Relaxed structures from a DFT study of a Si dangling bond (backed by three Si) near the interface of HfO2/nitrided SiO2 on Si(001)

They can include metastable forms and reference structures, such as a clean host or a free molecule. Learned potentials proposed many of the starting structures, and made any amorphous part.

A periodic cell (H3Hf33N8O122Si124, net moment 1 μB), relaxed in HSE06:
290
Lattice="10.8885 0 0 0 10.8885 0 0.129 1.8907 38.3862" pbc="T T T"
O 0.247 6.118 0.032
O 2.237 8.247 0.054
Si 6.535 1.253 0.31
Si 1.687 2.236 0.279
Si 7.034 7.471 0.349
Si 9.165 9.768 0.343
Si 9.974 4.992 0.381
Si 4.726 10.56 0.449
Si 3.868 4.437 0.534
Si 1.231 7.172 0.83
Si 2.831 0.573 1.543
Si 5.56 3.144 1.527
Si 0.078 3.276 1.661
Si 8.252 5.964 1.666
Si 5.504 8.695 1.674
Si 8.14 0.421 1.785
Si 10.78 8.756 1.787
Si 2.746 5.872 1.998
Si 6.875 4.545 2.947
Si 4.139 1.892 3.009
Si 9.576 1.877 2.982
Si 1.428 10.114 2.955
Si 9.485 7.34 3.142
Si 4.161 7.358 3.096
Si 1.345 4.511 3.232
Si 6.823 9.958 3.166
Si 0.078 0.549 4.362
Si 5.444 0.504 4.408
Si 8.215 3.227 4.365
Si 5.547 5.945 4.371
Si 2.746 8.729 4.38
Si 2.797 3.187 4.473
Si 10.878 5.965 4.47
Si 8.177 8.656 4.533
Si 6.839 1.871 5.729
Si 4.16 4.608 5.747
Si 9.603 10.062 5.747
Si 1.41 1.848 5.811
Si 9.53 4.581 5.798
Si 1.405 7.343 5.752
Si 6.838 7.277 5.842
Si 4.094 10.052 5.791
Si 8.207 0.516 7.082
Si 0.039 3.235 7.138
Si 5.5 3.236 7.11
Si 2.784 5.971 7.088
Si 0.043 8.689 7.118
Si 5.461 8.677 7.142
Si 2.752 0.497 7.181
Si 8.207 5.936 7.191
Si 4.13 1.896 8.493
Si 9.536 1.861 8.466
Si 1.424 4.62 8.464
Si 6.823 4.585 8.51
Si 4.12 7.304 8.491
Si 9.607 7.315 8.508
Si 1.383 10.016 8.508
Si 6.861 10.052 8.473
Si 5.502 0.537 9.841
Si 10.892 0.503 9.82
Si 8.204 3.238 9.829
Si 2.772 3.277 9.846
Si 2.735 8.628 9.832
Si 8.209 8.667 9.832
Si 5.471 5.95 9.868
Si 0.108 5.966 9.876
Si 1.347 1.914 11.128
Si 4.099 10.012 11.109
Si 6.824 1.952 11.219
Si 9.601 4.577 11.163
Si 6.875 7.29 11.204
Si 9.583 9.997 11.197
Si 4.095 4.642 11.272
Si 1.49 7.276 11.309
Si 2.7 11.393 12.374
Si 8.283 5.928 12.545
Si 5.429 8.63 12.478
Si 8.23 11.442 12.452
Si 0.054 3.266 12.568
Si 5.46 3.325 12.632
Si 0.086 8.643 12.581
Si 2.847 5.965 12.803
Si 3.962 1.881 13.749
Si 6.765 10.127 13.653
Si 1.442 10.061 13.846
Si 9.561 1.844 13.863
Si 6.868 4.705 14.006
Si 9.688 7.243 13.959
Si 1.382 4.572 14.087
Si 4.308 7.355 14.17
Si 7.836 8.392 14.618
Si 5.159 11.217 14.94
Si 8.363 3.362 15.176
Si 3.026 9.023 15.226
Si 0.212 11.544 15.172
Si 2.433 2.836 15.264
Si 6.433 6.707 15.281
Si 10.613 5.595 15.475
O 9.496 4.437 15.564
O 4.15 10.142 15.632
O 1.291 1.743 15.765
O 5.826 1.196 16.11
O 10.338 10.749 16.379
H 3.141 3.314 16.471
O 7.827 2.774 16.602
O 2.264 8.597 16.606
O 7.126 6.724 16.848
O 10.791 5.861 17.087
Si 6.945 1.555 17.181
O 7.889 11.154 17.383
Si 9.3 10.389 17.549
O 9.098 8.754 17.559
O 2.265 6.292 17.809
O 4.427 7.824 17.828
Si 7.873 7.731 17.924
Si 2.8 7.803 17.924
Si 0.863 5.691 18.384
O 6.762 8.777 18.447
O 6.081 2.016 18.459
O 4.208 3.948 18.839
O 1.409 4.169 18.761
O 9.926 10.973 18.933
Si 5.386 8.235 19.065
O 8.244 6.753 19.207
Si 5.633 3.307 19.293
N 2.366 8.346 19.442
Si 2.793 4.226 19.626
N 6.88 4.348 19.581
O 0.248 6.391 19.724
O 2.691 11.077 19.845
O 5.712 6.898 19.934
Si 7.022 5.948 20.033
O 4.792 9.423 19.966
Si 3.192 9.582 20.225
O 8.358 1.893 20.315
Si 9.539 11.732 20.293
O 2.789 5.537 20.537
O 2.836 2.908 20.657
O 10.938 1.671 20.847
O 5.464 2.703 20.906
O 9.774 4.215 21.084
Hf 1.8 7.268 21.183
Hf 7.731 3.546 21.425
O 9.435 10.58 21.407
Hf 9.749 6.323 21.507
N 7.598 5.721 21.635
O 10.769 8.237 21.606
Hf 1.906 11.529 21.58
Si 4.062 2.769 21.721
Si 10.587 3.008 21.839
N 2.665 9.435 21.858
O 8.33 8.222 21.965
Si 9.589 9.194 22.178
O 0.646 5.859 22.298
O 3.579 1.407 22.473
O 1.06 3.291 22.593
O 9.324 2.49 22.716
O 4.065 3.975 22.799
O 2.969 6.736 22.857
O 5.467 8.154 23.037
Hf 7.112 7.148 23.237
O 7.009 3.42 23.378
Hf 2.135 4.925 23.412
O 1.358 11.305 23.503
O 9.217 6.331 23.644
Hf 3.632 8.522 23.661
O 9.701 9.593 23.749
O 1.446 8.363 24.31
Hf 8.361 2.302 24.526
Hf 5.344 4.126 24.54
Hf 3.071 1.267 24.578
O 4.94 2.113 24.617
O 6.376 5.885 24.75
O 7.108 11.571 24.748
Hf 0.567 9.991 24.945
O 2.041 3.011 25.034
O 1.075 5.643 24.977
O 7.496 8.296 25.046
O 3.582 10.271 25.025
O 3.601 4.908 25.135
O 9.813 11.833 25.074
O 9.904 3.656 25.173
Hf 9.932 5.645 25.334
Hf 8.311 10.098 25.343
O 3.736 7.643 25.495
Hf 0.329 2.288 25.956
Hf 1.941 7.227 26
O 1.497 11.5 26.004
O 9.947 9.473 26.283
O 7.709 2.585 26.42
Hf 5.778 1.42 26.466
Hf 6.903 6.866 26.53
O 5.33 3.598 26.607
O 8.482 5.754 26.618
O 3.655 1.615 26.686
Hf 3.219 3.779 26.838
O 1.433 9.068 26.752
O 10.866 6.691 27.04
Hf 3.062 10.396 27.192
O 5.578 8.192 27.339
O 7.694 10.898 27.269
O 5.095 10.64 27.547
O 10.232 1.811 27.621
O 1.398 3.236 27.581
O 2.611 5.934 27.63
O 5.845 5.77 27.926
O 8.092 8.225 27.989
Hf 10.085 8.486 27.988
Hf 8.292 1.831 28.248
O 6.219 1.96 28.411
Hf 6.565 9.557 28.533
Hf 4.393 7.173 28.631
O 3.086 8.792 28.637
O 1.919 11.225 28.666
O 3.883 3.822 28.834
Hf 5.934 3.917 28.802
Hf 0.892 5.73 28.859
Hf 0.725 1.974 29.19
O 7.922 3.6 29.334
O 0.551 7.667 29.346
O 10.313 10.015 29.263
O 10.706 4.071 29.529
O 5.619 8.307 29.836
Hf 1.523 9.593 29.931
O 9.522 1.696 29.96
O 2.063 5.67 30.346
O 4.638 6.053 30.342
O 7.368 10.48 30.277
O 1.991 2.868 30.605
Hf 3.419 4.373 30.793
O 5.507 3.57 30.883
Hf 9.303 3.672 30.913
O 0.831 11.61 30.934
O 8.828 5.573 31.155
O 2.999 9.8 31.175
Hf 9.718 10.922 31.198
O 0.162 9.27 31.64
Hf 5.491 7.465 31.731
Si 6.7 10.665 31.849
Si 6.027 2.659 32.149
N 5.545 11.948 32.058
O 7.704 2.77 32.306
Hf 1.178 2.271 32.392
O 0.159 4.122 32.357
N 5.715 9.384 32.375
Si 8.483 6.381 32.515
O 9.121 7.889 32.55
N 10.091 1.765 32.557
O 6.908 6.487 32.638
O 0.547 6.68 32.631
Hf 3.999 10.467 32.646
Si 10.715 8.137 32.733
N 8.167 10.984 32.655
O 3.078 3.863 32.809
O 4.02 6.969 32.91
Si 8.577 12.493 33.282
Si 10.886 5.354 33.392
O 5.556 3.433 33.494
O 2.583 12.05 33.489
O 9.291 5.572 33.686
O 2.947 9.498 34.023
Si 4.129 3.878 34.073
O 0.338 8.679 34.16
Si 3.979 6.805 34.505
O 0.711 5.041 34.813
Si 1.832 8.637 34.785
O 8.293 1.897 34.87
O 1.033 2.512 34.875
O 4.247 5.258 34.863
Si 2.489 1.747 35.017
O 2.486 7.174 35.012
O 3.661 2.815 35.206
O 5.142 7.684 35.245
Si 0.44 3.78 35.789
O 9.743 3.699 36.009
O 1.607 9.26 36.244
Si 8.678 2.519 36.335
O 2.534 11.659 36.256
Si 5.146 8.339 36.719
O 4.25 9.691 36.666
Si 2.736 10.191 36.889
O 7.391 3.091 37.166
O 1.219 3.725 37.183
O 6.588 8.737 37.324
O 9.545 12.384 37.27
H 4.613 12.097 37.421
H 9.593 6.368 37.471
O 4.486 7.246 37.686
O 2.925 5.264 38.305
O 8.262 10.476 38.292

A periodic cell (H3Hf33N8O122Si124, charge -1), relaxed in HSE06:
290
Lattice="10.8885 0 0 0 10.8885 0 0.129 1.8907 38.3862" pbc="T T T"
O 0.244 6.068 0.035
O 2.203 8.227 0.052
Si 6.531 1.202 0.329
Si 1.683 2.187 0.294
Si 9.975 4.941 0.398
Si 7.031 7.419 0.37
Si 9.156 9.719 0.35
Si 3.869 4.388 0.542
Si 4.724 10.505 0.474
Si 1.222 7.13 0.834
Si 5.553 3.089 1.547
Si 2.823 0.516 1.561
Si 0.076 3.222 1.682
Si 8.249 5.907 1.684
Si 5.503 8.639 1.699
Si 8.134 0.363 1.804
Si 10.767 8.7 1.805
Si 2.741 5.826 2
Si 4.135 1.829 3.031
Si 9.575 1.814 3.003
Si 6.873 4.482 2.967
Si 1.422 10.05 2.975
Si 4.158 7.295 3.117
Si 1.35 4.457 3.248
Si 9.48 7.277 3.167
Si 6.825 9.893 3.195
Si 5.438 0.434 4.435
Si 0.072 0.479 4.386
Si 8.209 3.157 4.387
Si 5.539 5.873 4.393
Si 2.738 8.659 4.401
Si 2.791 3.12 4.497
Si 10.874 5.895 4.495
Si 8.172 8.583 4.568
Si 1.405 1.774 5.837
Si 6.838 1.798 5.756
Si 4.158 4.534 5.777
Si 9.524 4.505 5.823
Si 1.4 7.271 5.779
Si 4.085 9.976 5.817
Si 9.604 9.987 5.78
Si 6.829 7.195 5.874
Si 8.203 0.437 7.113
Si 5.495 3.154 7.141
Si 2.776 5.894 7.117
Si 2.741 0.414 7.212
Si 0.027 3.151 7.167
Si 8.195 5.844 7.225
Si 0.043 8.611 7.156
Si 5.445 8.591 7.171
Si 4.125 1.806 8.521
Si 9.537 1.77 8.508
Si 1.412 4.537 8.486
Si 4.107 7.218 8.534
Si 9.592 7.233 8.532
Si 6.849 9.966 8.493
Si 6.821 4.483 8.559
Si 1.386 9.928 8.561
Si 8.195 3.12 9.888
Si 2.758 3.186 9.863
Si 0.089 5.88 9.895
Si 5.459 5.854 9.904
Si 2.737 8.54 9.902
Si 8.189 8.581 9.855
Si 5.491 11.325 9.871
Si 10.882 11.293 9.873
Si 1.355 1.819 11.163
Si 9.586 4.494 11.19
Si 6.856 7.206 11.232
Si 4.129 9.912 11.182
Si 9.55 9.899 11.244
Si 6.821 1.802 11.279
Si 4.078 4.535 11.295
Si 1.447 7.183 11.348
Si 2.711 11.301 12.423
Si 0.042 3.172 12.584
Si 5.451 3.204 12.641
Si 8.255 5.839 12.562
Si 5.458 8.534 12.574
Si 10.904 8.526 12.633
Si 8.185 11.272 12.57
Si 2.818 5.863 12.81
Si 4.016 1.75 13.813
Si 1.389 9.974 13.845
Si 9.544 1.76 13.875
Si 6.852 9.874 13.889
Si 6.823 4.617 13.986
Si 9.587 7.142 14.029
Si 1.376 4.464 14.1
Si 4.266 7.225 14.186
Si 5.183 11.043 15.022
Si 8.322 3.292 15.15
Si 7.883 8.212 15.171
Si 2.953 8.901 15.2
Si 0.205 11.487 15.191
Si 2.463 2.746 15.278
Si 6.308 6.513 15.377
Si 10.588 5.488 15.466
O 9.481 4.32 15.603
O 4.062 10.023 15.617
O 1.315 1.661 15.768
O 5.775 0.928 16.292
O 10.317 10.741 16.403
O 7.67 2.726 16.524
H 3.14 3.255 16.493
O 2.141 8.493 16.562
O 6.766 6.455 16.973
O 10.799 5.792 17.071
Si 6.902 1.511 17.248
Si 7.871 7.82 17.609
O 7.968 11.252 17.577
O 4.345 7.843 17.742
Si 9.378 10.46 17.686
O 2.253 6.26 17.891
Si 2.741 7.795 17.904
O 9.192 8.885 17.91
O 6.699 8.822 18.175
Si 0.823 5.682 18.398
O 6.025 2.076 18.477
O 1.359 4.174 18.848
O 4.167 4.021 18.895
Si 5.393 8.279 18.895
O 10.115 11.201 18.945
O 8.221 6.827 18.991
Si 5.615 3.386 19.289
N 2.346 8.402 19.412
N 6.868 4.42 19.55
Si 2.753 4.261 19.691
O 0.217 6.448 19.706
O 5.718 6.99 19.836
O 4.804 9.476 19.813
O 2.71 11.14 19.784
Si 7.05 6.061 19.856
Si 3.225 9.641 20.143
Si 9.603 1 20.289
O 8.424 2.054 20.292
O 2.84 2.911 20.697
O 2.72 5.525 20.672
O 0.105 1.792 20.903
O 5.489 2.784 20.912
O 9.801 4.331 21.1
Hf 1.799 7.406 21.179
Hf 7.745 3.692 21.372
Hf 9.758 6.453 21.409
O 9.397 10.714 21.37
N 7.63 5.863 21.501
O 10.791 8.391 21.542
Hf 1.972 11.612 21.527
Si 4.102 2.821 21.735
N 2.724 9.517 21.799
Si 10.608 3.128 21.865
O 8.358 8.33 21.925
Si 9.598 9.326 22.121
O 0.635 6.039 22.296
O 3.642 1.448 22.479
O 1.066 3.453 22.627
O 9.347 2.591 22.724
O 4.085 4.043 22.793
O 3.016 6.872 22.817
O 5.511 8.272 23.006
Hf 7.141 7.216 23.149
Hf 2.173 5.074 23.316
O 7.024 3.542 23.353
O 1.395 11.388 23.464
O 9.185 6.409 23.605
Hf 3.685 8.637 23.622
O 9.72 9.704 23.701
O 1.477 8.459 24.271
Hf 8.365 2.398 24.495
Hf 5.356 4.213 24.521
Hf 3.082 1.347 24.562
O 4.954 2.199 24.611
O 6.375 5.982 24.696
O 7.119 11.659 24.726
O 1.101 5.736 24.916
Hf 0.583 10.075 24.901
O 7.512 8.385 25.007
O 3.615 10.358 25.013
O 2.063 3.071 25.064
O 3.609 4.993 25.106
O 9.824 11.925 25.055
O 9.916 3.738 25.165
Hf 9.954 5.728 25.269
Hf 8.329 10.179 25.296
O 3.764 7.734 25.459
Hf 0.335 2.366 25.937
Hf 1.972 7.3 25.949
O 1.505 11.567 25.982
O 9.962 9.542 26.235
Hf 5.787 1.491 26.447
O 7.719 2.668 26.404
Hf 6.92 6.947 26.464
O 5.334 3.676 26.597
O 8.504 5.846 26.558
O 3.67 1.678 26.68
O 1.446 9.13 26.725
Hf 3.222 3.85 26.801
O 10.893 6.747 26.998
Hf 3.081 10.461 27.164
O 7.71 10.973 27.245
O 5.598 8.259 27.307
O 5.115 10.703 27.529
O 10.249 1.875 27.606
O 1.4 3.332 27.585
O 2.641 6.001 27.596
O 5.875 5.84 27.89
Hf 10.116 8.542 27.931
O 8.12 8.297 27.951
Hf 8.303 1.902 28.216
O 6.231 2.031 28.393
Hf 6.591 9.613 28.499
Hf 4.419 7.23 28.591
O 3.11 8.854 28.611
O 1.936 11.281 28.648
O 3.89 3.875 28.819
Hf 5.936 3.99 28.776
Hf 0.914 5.771 28.81
Hf 0.738 2.022 29.169
O 10.339 10.063 29.227
O 7.928 3.666 29.32
O 0.577 7.712 29.3
O 10.707 4.133 29.518
O 5.648 8.349 29.806
O 9.529 1.746 29.942
Hf 1.533 9.63 29.894
O 2.068 5.71 30.315
O 4.654 6.093 30.304
O 7.386 10.517 30.256
O 1.991 2.911 30.59
Hf 3.423 4.415 30.769
O 5.515 3.613 30.873
Hf 9.306 3.725 30.885
O 0.839 11.646 30.914
O 8.834 5.62 31.16
O 2.989 9.814 31.173
Hf 9.724 10.959 31.168
O 0.15 9.283 31.597
Hf 5.505 7.495 31.697
Si 6.709 10.694 31.822
N 5.55 11.975 32.029
Si 6.034 2.688 32.127
O 7.713 2.795 32.299
N 5.723 9.412 32.348
Hf 1.183 2.295 32.375
O 0.153 4.144 32.36
Si 8.484 6.415 32.524
N 10.104 1.773 32.558
O 6.909 6.524 32.635
O 0.54 6.699 32.646
O 9.125 7.92 32.572
Hf 4.009 10.492 32.623
N 8.173 11.007 32.632
Si 10.722 8.167 32.713
O 3.075 3.874 32.792
O 4.041 6.981 32.884
Si 8.584 12.51 33.27
Si 10.877 5.369 33.402
O 5.555 3.442 33.483
O 2.581 12.06 33.475
O 9.282 5.593 33.694
O 2.993 9.523 34.032
Si 4.123 3.881 34.055
O 0.371 8.74 34.118
Si 3.984 6.811 34.478
O 0.692 5.035 34.827
O 4.237 5.264 34.842
Si 1.855 8.661 34.758
O 8.295 1.892 34.865
O 1.033 2.504 34.882
Si 2.491 1.742 35.01
O 2.484 7.185 34.964
O 3.659 2.818 35.191
O 5.138 7.679 35.245
Si 0.434 3.766 35.797
O 9.74 3.672 36.032
O 1.611 9.252 36.229
O 2.558 11.644 36.245
Si 8.674 2.487 36.343
Si 5.137 8.299 36.734
O 4.244 9.653 36.707
Si 2.733 10.176 36.894
O 7.386 3.048 37.182
O 1.216 3.7 37.191
O 6.58 8.687 37.344
O 9.531 12.338 37.275
H 4.617 12.041 37.446
H 9.594 6.311 37.49
O 4.484 7.182 37.68
O 2.926 5.209 38.322
O 8.257 10.422 38.302
